Relaxed point defects in Li3Ga4SbTe6 (R3)

Each is one defect in a periodic cell, named by the atoms that it adds and removes. Nearby atoms may have rearranged, and its site needn't be the most stable one. Unless it was free, the lattice is the bulk crystal's, which may come from another functional.

One Te vacancy (Ga16Li12Sb4Te23, charge +2), relaxed in r2SCAN:
55
Lattice="-5.7829 -10.0162 0 5.7829 -10.0162 0 0 -6.6775 14.3493" pbc="T T T"
Ga 0.054 -19.94 0.156
Te -0.788 -15.79 2.546
Te 2.507 -12.947 2.564
Te 1.567 -8.431 2.659
Te -2.293 -7.398 2.661
Te 0.713 -4.363 2.713
Sb -0.124 -20.006 2.817
Li 1.772 -15.384 3.484
Ga -1.795 -18.013 3.552
Ga 4.905 -12.487 3.591
Li 1.076 -10.897 3.603
Li -2.574 -14.152 3.674
Ga 0.008 -6.664 3.818
Ga -3.703 -9.056 3.959
Te -1.718 -18.082 6.177
Te 1.614 -15.165 6.23
Te 4.882 -12.407 6.201
Te 0.672 -11.026 6.249
Te -2.396 -13.873 6.316
Te -3.339 -9.525 6.415
Sb -0.025 -6.642 6.441
Ga 4.031 -14.71 7.138
Li -4.162 -12.024 7.121
Li 3.192 -10.483 7.133
Li 0.744 -17.53 7.208
Ga -3.242 -16.191 7.184
Ga -0.814 -9.084 7.194
Ga 0.012 -13.365 7.282
Te -3.251 -16.252 9.808
Te 4.115 -14.728 9.762
Te -4.106 -11.872 9.826
Te -0.788 -9.093 9.818
Te -2.367 -20.51 9.864
Te 0.823 -17.715 9.897
Sb 0.039 -13.334 9.924
Ga -0.789 -15.783 10.62
Li 3.334 -17.157 10.732
Li -4.933 -14.29 10.665
Ga 2.583 -12.822 10.696
Ga -1.675 -11.403 10.68
Ga 0.064 -20.072 10.793
Li 1.713 -8.627 10.842
Te -0.809 -15.739 13.292
Te 2.499 -12.885 13.329
Te -1.647 -11.435 13.328
Te 0.773 -24.379 13.401
Sb 0.11 -20.115 13.47
Te 3.473 -17.192 13.47
Te -4.128 -18.55 13.663
Ga -1.603 -18.138 13.669
Ga -0.871 -22.516 14.259
Ga 2.652 -19.52 14.288
Li 1.73 -15.3 14.274
Li -2.539 -13.84 14.264
Li 0.825 -11.027 14.341

One Te vacancy (Ga16Li12Sb4Te23, charge -2), relaxed in r2SCAN:
55
Lattice="-5.7829 -10.0162 0 5.7829 -10.0162 0 0 -6.6775 14.3493" pbc="T T T"
Ga -5.713 -10.053 0.267
Ga -1.349 -11.144 0.719
Te 2.388 -12.966 2.546
Te -0.947 -15.697 2.566
Te 1.558 -8.505 2.653
Te -2.388 -7.554 2.7
Te 0.646 -4.33 2.699
Sb 0.036 -19.999 2.907
Li 0.368 -11.008 3.143
Li 1.706 -15.516 3.423
Ga -1.764 -18.078 3.491
Li -2.607 -13.653 3.511
Ga 4.802 -12.391 3.49
Ga -2.904 -10.265 3.561
Ga -0.11 -6.711 3.645
Te 0.615 -11.012 6.037
Te -1.751 -18.049 6.16
Te 1.586 -15.143 6.215
Te 4.878 -12.416 6.159
Te -2.453 -13.835 6.269
Te -3.355 -9.474 6.269
Sb -0.064 -6.678 6.332
Li 0.762 -17.557 7.128
Ga -3.309 -16.172 7.141
Ga 4.043 -14.723 7.09
Li 3.14 -10.489 7.058
Ga -0.933 -9.129 7.122
Ga -0.021 -13.297 7.215
Li -4.141 -11.874 7.181
Te 4.1 -14.728 9.743
Te 0.799 -17.728 9.843
Te -3.252 -16.217 9.787
Te 3.402 -10.484 9.836
Te -0.718 -9.134 9.771
Sb 0.014 -13.343 9.879
Te -4.144 -11.86 9.911
Li 3.345 -17.218 10.721
Ga -0.778 -15.801 10.718
Ga 2.548 -12.805 10.69
Ga -1.674 -11.406 10.707
Li -4.948 -14.3 10.791
Ga 0.028 -20.035 10.915
Li 1.793 -8.58 11.015
Te -0.722 -15.725 13.31
Te 2.561 -12.831 13.322
Te -1.572 -11.41 13.343
Te 0.791 -24.409 13.529
Te 3.499 -17.24 13.473
Sb -0.019 -19.934 13.554
Te -3.858 -18.384 13.809
Ga -0.757 -22.409 14.249
Ga 2.546 -19.576 14.239
Li 1.78 -15.258 14.238
Li -2.406 -13.857 14.326
Li 0.923 -10.826 14.296

One Te vacancy (Ga16Li12Sb4Te23, charge +1, atomic moments summing to 0.5 μB), relaxed in r2SCAN:
55
Lattice="-5.7829 -10.0162 0 5.7829 -10.0162 0 0 -6.6775 14.3493" pbc="T T T"
Ga -0.01 -19.994 0.126
Te -0.785 -15.812 2.551
Te 2.529 -12.954 2.554
Te 1.575 -8.43 2.68
Te -2.288 -7.41 2.662
Te 0.713 -4.366 2.711
Sb -0.145 -20.003 2.808
Li 1.778 -15.387 3.478
Li 1.02 -10.925 3.532
Ga -1.787 -18.016 3.584
Li -2.561 -14.143 3.647
Ga 4.906 -12.482 3.595
Ga 0.012 -6.66 3.823
Ga -3.733 -9.043 3.958
Te -1.716 -18.081 6.213
Te 1.617 -15.174 6.234
Te 4.889 -12.413 6.21
Te 0.671 -11.014 6.205
Te -2.391 -13.879 6.307
Te -3.348 -9.505 6.421
Sb -0.021 -6.643 6.449
Li -4.147 -12.013 7.129
Ga -3.241 -16.187 7.222
Ga 4.034 -14.716 7.151
Li 3.19 -10.493 7.151
Ga -0.813 -9.086 7.203
Li 0.74 -17.519 7.279
Ga 0.023 -13.348 7.262
Te -3.236 -16.245 9.84
Te 4.126 -14.741 9.77
Te -4.066 -11.862 9.826
Te -0.755 -9.086 9.824
Te -2.317 -20.53 9.883
Sb 0.066 -13.317 9.893
Te 0.789 -17.724 9.968
Li 3.321 -17.173 10.732
Ga -0.769 -15.725 10.684
Li -4.916 -14.273 10.678
Ga 2.595 -12.821 10.701
Ga -1.639 -11.407 10.688
Ga 0.101 -20.115 10.92
Li 1.757 -8.645 10.921
Ga -1.673 -18.098 13.069
Te -0.835 -15.638 13.309
Te 2.517 -12.907 13.335
Te -1.598 -11.46 13.33
Te 0.752 -24.42 13.414
Te 3.396 -17.198 13.474
Sb 0.074 -20.081 13.571
Te -4.176 -18.545 13.72
Ga -0.838 -22.514 14.241
Ga 2.638 -19.573 14.25
Li 1.684 -15.295 14.282
Li -2.579 -13.815 14.263
Li 0.864 -11.019 14.325

One Te vacancy (Ga16Li12Sb4Te23, charge -1, atomic moments summing to 0.6 μB), relaxed in r2SCAN:
55
Lattice="-5.7829 -10.0162 0 5.7829 -10.0162 0 0 -6.6775 14.3493" pbc="T T T"
Ga -0.027 -20.045 0.182
Ga -1.654 -11.148 0.606
Te -0.873 -15.754 2.602
Te 2.459 -12.919 2.572
Te -2.333 -7.287 2.623
Te 1.601 -8.487 2.693
Te 0.729 -4.299 2.677
Sb 0.06 -20.008 2.82
Ga -2.883 -9.917 3.199
Li 0.539 -10.981 3.282
Ga -1.711 -18.092 3.549
Li 1.713 -15.395 3.527
Ga 4.888 -12.397 3.519
Li -2.564 -13.908 3.644
Ga -0.021 -6.648 3.675
Te -3.227 -9.59 5.992
Te 0.714 -11.102 6.096
Te -1.692 -18.086 6.202
Te 4.923 -12.449 6.174
Te 1.617 -15.229 6.292
Sb -0.019 -6.699 6.348
Te -2.423 -13.868 6.35
Ga -0.869 -9.188 7.035
Li 0.873 -17.728 7.126
Ga 4.075 -14.754 7.12
Li 3.209 -10.528 7.095
Ga -3.267 -16.212 7.181
Li -4.113 -11.869 7.16
Ga 0.019 -13.375 7.279
Te -0.786 -9.132 9.689
Te -3.286 -16.223 9.822
Te 4.105 -14.734 9.769
Te 1.596 -21.819 9.911
Te 0.751 -17.727 9.884
Sb -0.004 -13.352 9.942
Te 3.385 -10.507 9.867
Li 3.312 -17.214 10.683
Ga 2.541 -12.827 10.728
Ga -1.708 -11.387 10.685
Ga -0.828 -15.806 10.764
Li -4.956 -14.255 10.769
Li 1.708 -8.606 10.882
Ga -0.025 -20.005 10.981
Te -1.636 -11.356 13.321
Te 3.406 -17.209 13.431
Te -0.794 -15.719 13.387
Te 2.529 -12.843 13.361
Te 0.757 -24.389 13.504
Sb -0.082 -19.92 13.648
Te -4.013 -18.407 13.67
Ga -0.798 -22.425 14.288
Ga 2.509 -19.534 14.271
Li 1.727 -15.25 14.292
Li -2.456 -13.781 14.258
Li 0.866 -10.858 14.282

One Sb vacancy (Ga16Li12Sb3Te24, charge +3), relaxed in r2SCAN:
55
Lattice="-5.7829 -10.0162 0 5.7829 -10.0162 0 0 -6.6775 14.3493" pbc="T T T"
Te -0.825 -15.751 2.543
Te 2.489 -12.879 2.55
Te -1.653 -11.451 2.529
Te 1.535 -8.502 2.736
Te -2.386 -7.103 2.707
Te 0.817 -4.427 2.709
Li -2.466 -13.815 3.636
Li 0.84 -10.985 3.649
Li 1.626 -15.265 3.661
Ga -2.179 -17.486 3.806
Ga 4.697 -13.142 3.77
Ga -2.536 -9.414 3.766
Ga -0.028 -6.671 3.832
Te 4.94 -12.489 6.219
Te -3.243 -9.54 6.216
Te -1.706 -18.041 6.253
Te 1.635 -15.134 6.337
Te -2.367 -13.896 6.312
Te 0.718 -11.048 6.327
Sb -0.022 -6.675 6.473
Li 3.236 -10.523 7.038
Li 0.851 -17.569 7.069
Li -4.053 -11.981 7.071
Ga -0.798 -9.13 7.25
Ga -3.281 -16.133 7.267
Ga 4.051 -14.78 7.266
Ga -0.004 -13.357 7.356
Te 0.721 -17.735 9.789
Te -4.13 -11.794 9.787
Te 3.447 -10.58 9.754
Te -3.309 -16.206 9.868
Te 4.132 -14.771 9.874
Te -0.825 -9.073 9.858
Sb -0.003 -13.36 9.974
Li 1.768 -8.692 10.645
Li 3.187 -17.192 10.691
Ga -0.829 -15.815 10.663
Li -4.907 -14.172 10.723
Ga 2.55 -12.843 10.673
Ga -1.701 -11.403 10.669
Ga 0.012 -20.045 10.812
Te -0.753 -15.782 13.31
Te 2.459 -12.821 13.316
Te -1.69 -11.471 13.318
Te -4.101 -18.622 13.42
Te 0.822 -24.33 13.491
Sb -0.002 -20.052 13.487
Te 3.291 -17.194 13.464
Ga 0.01 -6.704 13.662
Ga -0.927 -22.468 14.218
Ga 2.568 -19.613 14.227
Ga -1.63 -18.033 14.201
Li 1.709 -15.171 14.343
Li -2.387 -13.912 14.318
Li 0.739 -10.969 14.329

One Sb vacancy (Ga16Li12Sb3Te24, charge -3), loosely relaxed in r2SCAN:
55
Lattice="-5.7829 -10.0162 0 5.7829 -10.0162 0 0 -6.6775 14.3493" pbc="T T T"
Te 2.488 -12.947 2.498
Te -1.578 -11.36 2.519
Te -0.916 -15.653 2.568
Te 1.665 -8.478 2.603
Te -2.355 -7.174 2.581
Te 0.771 -4.357 2.567
Ga 0.016 -19.99 2.911
Ga 4.973 -12.331 3.248
Ga -1.587 -18.098 3.327
Ga -3.322 -9.53 3.292
Li 1.662 -15.319 3.451
Li -2.554 -13.72 3.501
Li 0.92 -10.936 3.466
Ga 0.034 -6.666 3.574
Te 4.969 -12.444 6.007
Te -3.266 -9.51 6.032
Te -1.684 -18.058 6.068
Te 1.64 -15.167 6.24
Te 0.771 -11.031 6.247
Te -2.405 -13.845 6.272
Sb -0.002 -6.675 6.275
Li 0.821 -17.629 7.067
Ga -3.24 -16.201 7.112
Ga 4.119 -14.7 7.065
Li -4.125 -11.877 7.103
Li 3.348 -10.505 7.065
Ga -0.862 -9.116 7.076
Ga 0.012 -13.356 7.262
Te 4.133 -14.74 9.729
Te -0.87 -9.106 9.731
Te 0.771 -17.75 9.809
Te -3.294 -16.242 9.764
Te 3.371 -10.514 9.816
Sb -0.002 -13.377 9.913
Te -4.192 -11.908 9.851
Ga -0.835 -15.842 10.69
Ga 2.558 -12.851 10.708
Ga -1.727 -11.426 10.687
Ga -0.006 -20.066 10.866
Li 3.25 -17.174 10.882
Li 1.671 -8.634 10.953
Li -4.951 -14.319 11.058
Te -0.81 -15.823 13.301
Te 2.5 -12.894 13.318
Te -1.695 -11.477 13.303
Sb -0.029 -20.041 13.494
Te -4.272 -18.309 13.649
Te 3.625 -17.308 13.56
Te 0.596 -24.565 13.759
Li -2.619 -13.908 14.144
Li 0.865 -10.846 14.123
Ga 2.524 -19.489 14.178
Ga -1.803 -18.157 14.196
Li 1.801 -15.431 14.159
Ga -0.764 -22.492 14.251

One Sb vacancy (Ga16Li12Sb3Te24, charge +1), relaxed in r2SCAN:
55
Lattice="-5.7829 -10.0162 0 5.7829 -10.0162 0 0 -6.6775 14.3493" pbc="T T T"
Ga 5.568 -10.665 0.805
Te 2.528 -12.995 2.5
Te 0.825 -4.35 2.473
Te -0.845 -15.603 2.629
Te -1.569 -11.467 2.564
Te -2.32 -7.113 2.587
Te 1.619 -8.402 2.725
Ga 5.029 -12.28 2.928
Li 1.704 -15.328 3.611
Li -2.609 -13.748 3.642
Li 0.995 -10.977 3.562
Ga -2.491 -9.394 3.697
Ga 0.004 -6.499 3.711
Ga -2.12 -17.407 3.852
Te 5.039 -12.262 5.719
Te -3.212 -9.455 6.16
Te -1.697 -17.942 6.321
Te 1.657 -15.047 6.275
Te -2.399 -13.771 6.337
Te 0.778 -10.966 6.299
Sb -0.013 -6.547 6.373
Ga 4.14 -14.482 6.94
Li 3.366 -10.534 7.046
Li 0.906 -17.478 7.148
Li -4.171 -11.868 7.103
Ga -0.768 -9.036 7.195
Ga -3.302 -16.025 7.28
Ga 0.012 -13.282 7.323
Te 4.182 -14.601 9.611
Te 3.36 -10.472 9.809
Te -0.893 -9.097 9.811
Te 0.808 -17.771 9.884
Te -3.307 -16.169 9.889
Te -4.225 -11.958 9.86
Sb -0.002 -13.376 9.958
Ga 2.564 -12.822 10.65
Li 3.338 -17.041 10.731
Ga -0.804 -15.859 10.702
Ga -1.769 -11.455 10.666
Ga -0.019 -20.107 10.835
Li 1.639 -8.599 10.779
Li -5.018 -14.335 11.139
Te -0.803 -15.909 13.349
Te 2.486 -13.041 13.277
Te -1.77 -11.58 13.298
Sb -0.078 -20.221 13.491
Te -4.209 -18.582 13.549
Te 3.438 -17.431 13.521
Te 0.565 -24.822 13.997
Li 0.797 -11.095 14.086
Ga 2.431 -19.702 14.227
Ga -1.719 -18.21 14.216
Li -2.61 -14.042 14.162
Ga -0.899 -22.676 14.309
Li 1.753 -15.453 14.273

One Sb vacancy (Ga16Li12Sb3Te24, charge -1), loosely relaxed in r2SCAN:
55
Lattice="-5.7829 -10.0162 0 5.7829 -10.0162 0 0 -6.6775 14.3493" pbc="T T T"
Ga 0.327 -19.318 1.655
Te -1.531 -11.326 2.523
Te 1.624 -8.494 2.502
Te -0.98 -15.614 2.608
Te 2.397 -12.906 2.563
Te -2.327 -7.102 2.593
Te 0.799 -4.378 2.632
Ga -1.588 -18.186 3.07
Ga -3.318 -9.503 3.137
Li 1.587 -15.364 3.53
Li -2.534 -13.619 3.596
Li 0.899 -10.831 3.591
Ga 0.051 -6.761 3.642
Ga 4.637 -13.163 3.695
Te -1.647 -18.193 5.864
Te -3.354 -9.581 5.897
Te 4.916 -12.567 6.19
Te 1.637 -15.251 6.304
Te -2.378 -13.938 6.301
Te 0.732 -11.087 6.288
Sb 0.012 -6.774 6.317
Ga -3.167 -16.349 7.023
Ga -0.959 -9.197 7.022
Li 0.773 -17.737 7.053
Li -4.055 -11.947 7.112
Li 3.275 -10.486 7.083
Ga 4.085 -14.893 7.214
Ga 0.021 -13.417 7.302
Te -3.23 -16.343 9.686
Te -0.911 -9.123 9.693
Te 0.844 -17.776 9.811
Te 3.366 -10.484 9.846
Te 4.125 -14.774 9.855
Sb 0.005 -13.393 9.942
Te -4.201 -11.971 9.891
Ga -0.804 -15.882 10.645
Ga 2.555 -12.816 10.719
Ga -1.73 -11.431 10.658
Ga 0.017 -20.07 10.843
Li 3.292 -17.207 11.009
Li -4.887 -14.463 10.975
Li 1.616 -8.601 11.012
Te -0.819 -15.76 13.255
Te 2.503 -12.764 13.345
Te -1.659 -11.366 13.294
Sb -0.008 -19.941 13.48
Te 0.662 -24.365 13.823
Te -4.32 -18.112 13.83
Te 3.673 -17.174 13.757
Li 1.75 -15.298 14.095
Ga 2.569 -19.419 14.181
Ga -1.771 -18.053 14.229
Li -2.485 -13.787 14.197
Li 0.851 -10.702 14.166
Ga -0.829 -22.309 14.34

One Sb vacancy (Ga16Li12Sb3Te24, charge +2, atomic moments summing to 0.5 μB), relaxed in r2SCAN:
55
Lattice="-5.7829 -10.0162 0 5.7829 -10.0162 0 0 -6.6775 14.3493" pbc="T T T"
Li 1.692 -8.498 0.057
Te -1.747 -11.455 2.546
Te -0.914 -15.726 2.588
Te 2.452 -12.854 2.562
Te -2.402 -7.043 2.708
Te 0.79 -4.403 2.701
Te 1.523 -8.516 2.759
Ga -1.778 -18.057 3.543
Li 1.543 -15.252 3.632
Li 0.759 -10.956 3.624
Li -2.53 -13.844 3.679
Ga -2.565 -9.36 3.731
Ga 4.676 -13.112 3.763
Ga 0.012 -6.684 3.809
Te -1.697 -18.059 6.19
Te 4.929 -12.486 6.226
Te -3.228 -9.502 6.2
Te 1.632 -15.141 6.336
Te -2.365 -13.872 6.346
Te 0.747 -11.041 6.325
Sb 0.009 -6.656 6.454
Li 0.799 -17.578 7.076
Li -4.058 -11.942 7.058
Li 3.267 -10.472 7.064
Ga -3.214 -16.181 7.218
Ga -0.775 -9.109 7.215
Ga 4.056 -14.793 7.258
Ga 0.011 -13.345 7.356
Te 0.724 -17.722 9.807
Te -3.309 -16.194 9.848
Te -4.138 -11.781 9.786
Te 3.439 -10.584 9.786
Te -0.824 -9.073 9.833
Te 4.125 -14.77 9.876
Sb 0.002 -13.356 9.985
Li 1.764 -8.669 10.64
Li 3.196 -17.199 10.696
Ga -0.844 -15.809 10.674
Li -4.914 -14.171 10.72
Ga 2.551 -12.847 10.723
Ga -1.702 -11.397 10.666
Ga 0.009 -20.03 10.83
Te -0.757 -15.773 13.321
Te -1.697 -11.449 13.32
Te -4.107 -18.607 13.413
Te 2.486 -12.831 13.358
Te 0.817 -24.306 13.49
Sb -0.009 -20.042 13.498
Te 3.292 -17.176 13.467
Ga 0.013 -6.679 13.683
Ga 2.557 -19.59 14.242
Ga -1.636 -18.027 14.224
Ga -0.905 -22.44 14.324
Li -2.395 -13.9 14.328
Li 0.747 -10.969 14.322

One Sb vacancy (Ga16Li12Sb3Te24, charge -2, atomic moments summing to 0.6 μB), relaxed in r2SCAN:
55
Lattice="-5.7829 -10.0162 0 5.7829 -10.0162 0 0 -6.6775 14.3493" pbc="T T T"
Te -0.88 -15.743 2.546
Te 2.482 -12.941 2.534
Te -1.589 -11.374 2.516
Te 1.652 -8.491 2.608
Te -2.362 -7.186 2.597
Te 0.771 -4.362 2.609
Ga 0.006 -20.049 2.978
Ga 4.96 -12.369 3.332
Ga -3.334 -9.545 3.307
Ga -1.61 -18.161 3.363
Li 1.666 -15.332 3.477
Li -2.513 -13.765 3.484
Li 0.902 -10.932 3.486
Ga 0.026 -6.685 3.594
Te -3.277 -9.527 6.032
Te -1.692 -18.083 6.079
Te 4.943 -12.461 6.056
Te 1.618 -15.184 6.244
Te -2.398 -13.865 6.248
Te 0.755 -11.039 6.247
Sb -0.01 -6.683 6.281
Li 0.815 -17.655 7.07
Ga -3.241 -16.21 7.093
Ga 4.089 -14.73 7.068
Li -4.118 -11.898 7.069
Li 3.317 -10.511 7.08
Ga -0.873 -9.124 7.063
Ga 0.003 -13.362 7.256
Te -3.284 -16.245 9.741
Te 4.102 -14.754 9.73
Te -0.875 -9.094 9.721
Te 0.781 -17.749 9.81
Te -4.186 -11.874 9.817
Te 3.358 -10.505 9.831
Sb -0.012 -13.366 9.912
Ga -0.83 -15.839 10.662
Ga 2.549 -12.847 10.693
Ga -1.73 -11.403 10.669
Ga -0.009 -20.059 10.849
Li -4.949 -14.298 10.84
Li 3.247 -17.174 10.898
Li 1.648 -8.604 10.91
Te -0.765 -15.845 13.283
Te 2.496 -12.856 13.322
Te -1.698 -11.383 13.298
Te 0.771 -24.501 13.545
Sb -0.031 -20.066 13.492
Te -4.332 -18.179 13.639
Te 3.677 -17.254 13.586
Ga 2.504 -19.424 14.237
Ga -1.816 -18.129 14.212
Li 1.802 -15.392 14.192
Li -2.454 -13.89 14.211
Li 0.832 -10.806 14.211
Ga -0.798 -22.561 14.259

One Li vacancy (Ga16Li11Sb4Te24, charge -1), relaxed in r2SCAN:
55
Lattice="-5.7829 -10.0162 0 5.7829 -10.0162 0 0 -6.6775 14.3493" pbc="T T T"
Ga 5.726 -10.047 0.102
Te 1.623 -8.415 2.511
Te -0.821 -15.79 2.574
Te 2.492 -12.874 2.611
Te -1.672 -11.401 2.586
Te -2.369 -7.188 2.694
Te 0.75 -4.371 2.708
Sb -0.015 -20.032 2.774
Ga -1.759 -18.081 3.489
Li 1.696 -15.288 3.544
Li -2.492 -13.851 3.523
Ga 4.939 -12.467 3.53
Li 0.856 -10.835 3.498
Ga -3.241 -9.509 3.534
Ga 0.046 -6.725 3.712
Te -1.705 -18.089 6.151
Te 4.943 -12.445 6.181
Te -3.282 -9.533 6.183
Te 1.616 -15.165 6.291
Te -2.378 -13.864 6.28
Te 0.748 -11.034 6.278
Sb -0.005 -6.684 6.376
Li 0.804 -17.614 7.134
Ga 4.078 -14.742 7.136
Li 3.277 -10.507 7.148
Ga -0.846 -9.125 7.144
Ga -3.233 -16.186 7.151
Li -4.093 -11.942 7.151
Ga 0.007 -13.349 7.328
Te -3.265 -16.215 9.786
Te 4.097 -14.749 9.774
Te -0.856 -9.094 9.788
Te 0.769 -17.726 9.868
Te -4.166 -11.831 9.893
Te 3.401 -10.524 9.889
Sb 0.001 -13.356 9.987
Ga -1.707 -11.402 10.734
Li 1.686 -8.604 10.739
Li 3.274 -17.172 10.846
Ga -0.827 -15.819 10.767
Li -4.963 -14.28 10.752
Ga 2.56 -12.839 10.794
Ga 0.007 -20.022 10.922
Te -0.684 -15.805 13.38
Te 2.504 -13.08 13.389
Te -1.676 -11.369 13.373
Te 0.795 -24.423 13.485
Te -4.177 -18.533 13.47
Sb -0.023 -20.037 13.57
Te 3.266 -17.073 13.597
Ga -0.868 -22.516 14.269
Ga 2.548 -19.463 14.309
Ga -1.714 -18.032 14.275
Li -2.425 -13.889 14.284
Li 0.906 -11.022 14.292

One Ga vacancy (Ga15Li12Sb4Te24, charge -3), loosely relaxed in r2SCAN:
55
Lattice="-5.7829 -10.0162 0 5.7829 -10.0162 0 0 -6.6775 14.3493" pbc="T T T"
Sb -0.011 -20.032 2.406
Te -0.856 -15.753 2.59
Te 2.503 -12.902 2.58
Te -1.656 -11.393 2.585
Te 1.649 -8.488 2.685
Te -2.392 -7.203 2.666
Te 0.739 -4.36 2.673
Ga 4.97 -12.347 3.447
Ga -1.6 -18.152 3.463
Li 1.68 -15.29 3.524
Li -2.511 -13.825 3.516
Li 0.845 -10.942 3.52
Ga -3.366 -9.55 3.462
Ga 0 -6.687 3.662
Te 4.955 -12.448 6.143
Te -1.678 -18.086 6.161
Te -3.279 -9.53 6.156
Te 1.635 -15.182 6.308
Te -2.398 -13.873 6.301
Te 0.761 -11.045 6.302
Sb -0.008 -6.682 6.355
Li -4.105 -11.916 7.148
Li 3.316 -10.51 7.137
Li 0.813 -17.636 7.157
Ga -3.232 -16.218 7.174
Ga 4.105 -14.719 7.158
Ga -0.861 -9.129 7.15
Ga 0.003 -13.369 7.323
Te -3.299 -16.237 9.824
Te 4.133 -14.75 9.811
Te -0.831 -9.095 9.798
Te 0.744 -17.726 9.888
Te -4.15 -11.821 9.887
Te 3.407 -10.538 9.877
Sb -0.005 -13.366 9.98
Ga -0.851 -15.817 10.776
Ga 2.558 -12.857 10.785
Ga -1.697 -11.396 10.771
Li 3.244 -17.188 10.881
Li -4.924 -14.227 10.919
Li 1.718 -8.651 10.917
Ga 0.006 -20.04 10.959
Te -0.816 -15.785 13.388
Te 2.488 -12.865 13.393
Te -1.679 -11.439 13.387
Te 3.578 -17.275 13.534
Te 0.629 -24.501 13.577
Sb -0.021 -20.023 13.587
Te -4.239 -18.306 13.58
Ga 2.536 -19.45 14.248
Li 1.791 -15.401 14.238
Li -2.635 -13.868 14.218
Li 0.874 -10.798 14.22
Ga -0.754 -22.504 14.255
Ga -1.805 -18.13 14.25

One Ga vacancy (Ga15Li12Sb4Te24, charge -2, atomic moments summing to 0.5 μB), loosely relaxed in r2SCAN:
55
Lattice="-5.7829 -10.0162 0 5.7829 -10.0162 0 0 -6.6775 14.3493" pbc="T T T"
Sb 0.008 -20.126 2.376
Te -0.859 -15.767 2.554
Te 2.476 -12.959 2.611
Te -1.589 -11.433 2.609
Te 1.614 -8.521 2.64
Te -2.381 -7.224 2.613
Te 0.754 -4.407 2.673
Ga -1.649 -18.144 3.367
Ga 4.942 -12.451 3.436
Ga -3.274 -9.576 3.405
Li 1.671 -15.361 3.539
Li -2.51 -13.846 3.537
Li 0.896 -10.949 3.576
Ga -0.007 -6.718 3.669
Te -1.661 -18.125 6.086
Te 4.953 -12.429 6.123
Te -3.31 -9.542 6.102
Te 1.632 -15.177 6.304
Te -2.39 -13.892 6.295
Te 0.748 -11.038 6.328
Sb -0.018 -6.692 6.348
Li 0.813 -17.635 7.144
Ga -3.223 -16.248 7.126
Ga 4.098 -14.716 7.135
Li -4.097 -11.932 7.13
Ga -0.886 -9.123 7.135
Li 3.303 -10.503 7.164
Ga -0.001 -13.37 7.326
Te -3.269 -16.241 9.783
Te 4.136 -14.696 9.79
Te -0.871 -9.076 9.795
Te 0.805 -17.71 9.892
Te -4.169 -11.827 9.872
Te 3.368 -10.46 9.914
Sb -0.012 -13.35 9.977
Ga -0.827 -15.819 10.748
Ga 2.546 -12.81 10.758
Ga -1.721 -11.386 10.751
Ga 0.01 -20.021 10.927
Li -4.905 -14.239 10.909
Li 3.293 -17.122 10.968
Li 1.65 -8.569 11.014
Te -0.826 -15.785 13.364
Te 2.487 -12.827 13.37
Te -1.685 -11.403 13.371
Te 0.625 -24.488 13.582
Sb -0.007 -20.014 13.56
Te 3.603 -17.229 13.722
Te -4.256 -18.264 13.82
Ga -0.766 -22.487 14.226
Li 1.752 -15.337 14.215
Li -2.623 -13.859 14.176
Ga 2.532 -19.453 14.3
Ga -1.747 -18.123 14.287
Li 0.847 -10.819 14.26

One interstitial Te atom (Ga16Li12Sb4Te25, charge -2), loosely relaxed in r2SCAN:
57
Lattice="-5.7829 -10.0162 0 5.7829 -10.0162 0 0 -6.6775 14.3493" pbc="T T T"
Ga -1.672 -11.363 0.018
Ga 5.573 -10.095 0.034
Li 0.801 -4.274 0.006
Sb -0.121 -20.043 2.639
Te -0.876 -15.749 2.578
Te 2.48 -12.775 2.61
Te -1.663 -11.286 2.632
Te -2.392 -7.059 2.553
Te 1.599 -8.462 2.674
Te 0.745 -4.364 2.743
Ga -3.361 -9.375 3.251
Ga -1.725 -18.06 3.537
Li 1.653 -15.212 3.519
Li -2.506 -13.748 3.534
Ga 4.94 -12.446 3.578
Li 0.819 -10.844 3.666
Ga -0.043 -6.694 3.737
Te 1.732 -19.643 5.658
Te -1.759 -17.991 6.178
Te 4.971 -12.53 6.224
Te 1.507 -15.164 6.257
Te -2.409 -13.742 6.259
Te 0.859 -11.004 6.384
Sb -0.078 -6.691 6.405
Li 0.787 -17.609 7.148
Ga -3.313 -16.066 7.067
Ga 3.96 -14.78 7.107
Li 3.41 -10.498 7.097
Ga -0.016 -13.3 7.362
Li -4.188 -12.142 7.545
Ga -0.386 -9.049 7.689
Te -2.659 -10.058 8.336
Te -3.189 -16.082 9.713
Te 3.89 -14.901 9.738
Te -2.302 -20.594 9.821
Te 0.665 -17.784 9.899
Sb -0.045 -13.23 10.011
Te 0.04 -8.751 10.245
Te 1.463 -22.291 10.354
Li 3.358 -17.589 10.435
Ga -1.618 -11.026 10.591
Ga -0.775 -15.731 10.701
Ga 2.506 -12.849 10.664
Li -5.262 -14.691 10.83
Ga 0.042 -20.23 10.904
Li -3.291 -18.423 11.008
Te 3.245 -17.218 13.239
Te 2.478 -12.855 13.325
Te -1.675 -11.292 13.327
Te -0.882 -15.734 13.358
Te 0.678 -24.47 13.511
Sb -0.052 -20.029 13.563
Te -4.132 -18.52 13.597
Li -2.549 -13.742 14.149
Ga -0.877 -22.486 14.284
Ga 2.501 -19.498 14.3
Li 1.66 -15.266 14.271
